Relaxed structures: I41/amd Sn(100) on R-3m Sb(0001)

7 cells of Sn(100) on 8 of Sb(0001), with [012] along [1-210]; the film is strained by +2.8% and −2.9% in the plane and +0.6% along its normal. The learned potential PET-MAD placed the film on the substrate, for up to three pairs of terminations. DFT then relaxed up to 6 Å on each side of the interface, with the rest of the substrate held and the rest of the film rigid, and the same atoms of each slab alone.

The interface (Sb64Sn56), relaxed in r2SCAN+rVV10:
120
Lattice="8.6593 0 0 0 14.9984 0 0 0 38.4" pbc="T T F"
Sb 0.001 0.005 6.919
Sb 4.33 0.005 6.919
Sb 2.166 3.755 6.919
Sb 6.495 3.755 6.919
Sb 0.001 7.504 6.919
Sb 4.33 7.504 6.919
Sb 2.166 11.254 6.919
Sb 6.495 11.254 6.919
Sb 2.168 1.255 8.421
Sb 6.497 1.255 8.421
Sb 0.003 5.004 8.421
Sb 4.332 5.004 8.421
Sb 2.168 8.754 8.421
Sb 6.497 8.754 8.421
Sb 0.003 12.503 8.421
Sb 4.332 12.503 8.421
Sb 0.005 2.503 10.74
Sb 4.335 2.503 10.74
Sb 2.17 6.253 10.74
Sb 6.499 6.253 10.74
Sb 0.005 10.002 10.74
Sb 4.335 10.002 10.74
Sb 2.17 13.752 10.74
Sb 6.499 13.752 10.74
Sb 0 0 12.23
Sb 4.33 0 12.23
Sb 2.165 3.75 12.23
Sb 6.494 3.75 12.23
Sb 0 7.499 12.23
Sb 4.33 7.499 12.23
Sb 2.165 11.249 12.23
Sb 6.494 11.249 12.23
Sb 2.165 1.25 14.492
Sb 6.494 1.25 14.492
Sb 0 5 14.492
Sb 4.33 5 14.492
Sb 2.165 8.749 14.492
Sb 6.494 8.749 14.492
Sb 0 12.499 14.492
Sb 4.33 12.499 14.492
Sb 0 2.509 16.001
Sb 4.324 2.512 16.017
Sb 2.17 6.259 16.016
Sb 6.494 6.254 16.018
Sb 4.329 10.007 15.997
Sb 8.653 10.011 16.017
Sb 2.167 13.752 16.018
Sb 6.502 13.759 16.017
Sb 8.651 0.041 18.244
Sb 2.159 3.731 18.242
Sb 6.538 3.728 18.245
Sb 4.323 7.537 18.215
Sb 8.651 7.5 18.226
Sb 2.183 11.245 18.229
Sb 6.461 11.239 18.223
Sb 4.32 14.997 18.255
Sb 4.345 5.019 19.674
Sb 8.647 12.508 19.672
Sb 6.483 1.231 19.838
Sb 2.187 1.263 19.836
Sb 0.004 5.026 19.806
Sb 2.151 8.742 19.793
Sb 6.512 8.764 19.796
Sb 4.309 12.518 19.816
Sn 0.456 0.673 22.746
Sn 3.856 1.727 22.679
Sn 6.767 2.937 22.743
Sn 1.309 3.736 22.734
Sn 7.383 6.008 22.696
Sn 1.751 7.068 22.669
Sn 4.946 8.072 22.744
Sn 8.018 9.33 22.684
Sn 2.559 10.257 22.74
Sn 5.552 11.352 22.732
Sn 2.963 13.642 22.694
Sn 6.224 14.409 22.659
Sn 4.21 5.026 22.764
Sn 0.108 12.374 22.756
Sn 0.747 0.491 25.72
Sn 3.55 1.866 25.694
Sn 6.932 2.671 25.714
Sn 1.103 3.985 25.713
Sn 7.258 6.171 25.705
Sn 1.969 6.93 25.685
Sn 4.765 8.258 25.724
Sn 8.184 9.108 25.701
Sn 2.315 10.445 25.722
Sn 5.697 11.202 25.715
Sn 3.2 13.388 25.694
Sn 6.032 14.702 25.67
Sn 4.488 4.784 25.79
Sn 8.474 12.581 25.791
Sn 0.438 0.788 28.709
Sn 3.86 1.584 28.713
Sn 6.623 2.931 28.709
Sn 1.386 3.727 28.713
Sn 4.149 5.074 28.709
Sn 7.571 5.87 28.713
Sn 1.675 7.216 28.709
Sn 5.097 8.012 28.713
Sn 7.86 9.359 28.709
Sn 2.623 10.155 28.713
Sn 5.386 11.502 28.709
Sn 0.149 12.297 28.713
Sn 2.912 13.644 28.709
Sn 6.334 14.44 28.713
Sn 0.705 0.564 31.661
Sn 3.607 1.799 31.668
Sn 6.891 2.707 31.661
Sn 1.132 3.942 31.668
Sn 4.416 4.85 31.661
Sn 7.318 6.084 31.668
Sn 1.942 6.992 31.661
Sn 4.843 8.227 31.668
Sn 8.128 9.135 31.661
Sn 2.369 10.37 31.668
Sn 5.654 11.277 31.661
Sn 8.555 12.512 31.668
Sn 3.179 13.42 31.661
Sn 6.081 14.655 31.668

The strained slab of I41/amd Sn(100) alone (Sn56), relaxed in r2SCAN+rVV10:
56
Lattice="8.6593 0 0 0 14.9984 0 0 0 22.4" pbc="T T F"
Sn 0.546 0.693 6.715
Sn 3.755 1.649 6.716
Sn 6.731 2.835 6.715
Sn 1.281 3.792 6.716
Sn 4.256 4.978 6.714
Sn 7.466 5.934 6.716
Sn 1.782 7.121 6.715
Sn 4.992 8.077 6.716
Sn 7.968 9.263 6.715
Sn 2.518 10.22 6.716
Sn 5.494 11.405 6.715
Sn 0.044 12.363 6.715
Sn 3.02 13.548 6.715
Sn 6.229 14.505 6.716
Sn 0.731 0.51 9.687
Sn 3.571 1.833 9.689
Sn 6.916 2.653 9.687
Sn 1.097 3.975 9.689
Sn 4.442 4.795 9.687
Sn 7.282 6.118 9.689
Sn 1.968 6.938 9.687
Sn 4.808 8.26 9.689
Sn 8.153 9.081 9.687
Sn 2.334 10.403 9.689
Sn 5.679 11.223 9.687
Sn 8.519 12.546 9.688
Sn 3.205 13.366 9.687
Sn 6.045 14.688 9.689
Sn 0.441 0.776 12.675
Sn 3.863 1.572 12.679
Sn 6.626 2.919 12.675
Sn 1.389 3.715 12.679
Sn 4.152 5.061 12.675
Sn 7.574 5.857 12.679
Sn 1.678 7.204 12.675
Sn 5.1 8 12.679
Sn 7.864 9.347 12.675
Sn 2.626 10.143 12.679
Sn 5.389 11.489 12.675
Sn 0.152 12.285 12.679
Sn 2.915 13.632 12.675
Sn 6.337 14.428 12.679
Sn 0.709 0.552 15.627
Sn 3.61 1.787 15.634
Sn 6.894 2.695 15.627
Sn 1.136 3.93 15.634
Sn 4.42 4.837 15.627
Sn 7.321 6.072 15.634
Sn 1.946 6.98 15.627
Sn 4.847 8.215 15.634
Sn 8.131 9.123 15.627
Sn 2.373 10.357 15.634
Sn 5.657 11.265 15.627
Sn 8.558 12.5 15.634
Sn 3.183 13.408 15.627
Sn 6.084 14.643 15.634
